Relaxed structures from a DFT study of the aqueous cleavage of the In-N bond of InCl2(H2O)-NH2 (a cluster model of InN) by H3PO4; 3 further explicit waters

They can include metastable forms and fragments. Learned potentials proposed many of the starting structures.

The reactants' complex (2 Cl, 13 H, 1 In, 1 N, 8 O and 1 P atoms, singlet), relaxed in B3LYP-D4 in a continuum of water:
26
pbc="F F F"
O -1.27 0.051 -1.374
In -1.386 -1.455 0.293
Cl -1.21 -3.367 -1.263
Cl -3.839 -1.216 0.484
N -1.198 -2.715 2.155
O -0.204 2.19 -0.019
P 1.286 2.212 -0.227
O 1.965 0.916 -0.572
O 1.685 3.226 -1.4
O 1.889 2.839 1.119
O 0.892 -1.338 0.367
O -1.083 0.342 1.673
O 0.952 -0.31 -2.841
H 1.007 0.26 -3.622
H -1.001 0.921 -0.984
H -1.422 -2.179 2.999
H -0.246 -3.076 2.269
H -1.829 -3.521 2.129
H 2.861 2.874 1.148
H 1.279 4.107 -1.326
H 1.312 -2.044 -0.15
H 1.291 -0.484 0.029
H -0.764 1.127 1.142
H -1.896 0.628 2.119
H 1.454 0.164 -2.137
H -0.528 -0.153 -2.011

The products' complex (2 Cl, 13 H, 1 In, 1 N, 8 O and 1 P atoms, singlet), relaxed in B3LYP-D4 in a continuum of water:
26
pbc="F F F"
O -1.611 -0.754 -0.265
In -0.869 0.566 1.406
Cl -1.937 2.463 0.206
Cl -0.463 1.623 3.592
N 0.07 1.557 -2.416
O 2.014 -0.146 -1.495
P 2.135 -0.012 0.019
O 2.159 -1.321 0.78
O 3.556 0.689 0.353
O 1.048 0.953 0.55
O -2.895 -0.141 2.258
O -0.061 -1.431 2.092
O 0.041 -1.921 -1.947
H 0.85 -1.352 -1.847
H -0.954 -1.212 -0.88
H 0.848 0.922 -2.078
H -0.479 1.899 -1.61
H 0.463 2.36 -2.92
H -0.551 1.039 -3.046
H 3.713 1.505 -0.151
H -2.936 -0.17 3.229
H -3.146 -1.032 1.958
H 0.856 -1.499 1.653
H 0.089 -1.476 3.05
H 0.306 -2.803 -1.645
H -2.248 -0.306 -0.845

An intermediate (2 Cl, 13 H, 1 In, 1 N, 8 O and 1 P atoms, singlet), relaxed in B3LYP-D4 in a continuum of water:
26
pbc="F F F"
O 1.29 0.774 -1.212
In 0.377 -1.263 -0.911
Cl -1.011 -0.964 -2.964
Cl 2.37 -2.36 -1.886
N -0.575 -3.223 -0.329
O 0.083 0.749 2.235
P -1.16 0.732 1.391
O -1.2 -0.338 0.314
O -1.445 2.141 0.727
O -2.377 0.527 2.403
O 2.204 1.969 1
O 1.462 -1.303 1.124
O -1.008 2.124 -1.891
H 1.7 1.179 -0.394
H 0.596 1.414 -1.497
H -0.138 -3.612 0.512
H -0.491 -3.927 -1.069
H -1.572 -3.105 -0.127
H -3.257 0.537 1.989
H -1.325 2.166 -0.267
H 3.029 1.614 1.363
H 1.489 1.606 1.575
H 1.072 -0.582 1.685
H 2.411 -1.109 1.061
H -1.365 1.354 -2.377
H -1.16 2.899 -2.454
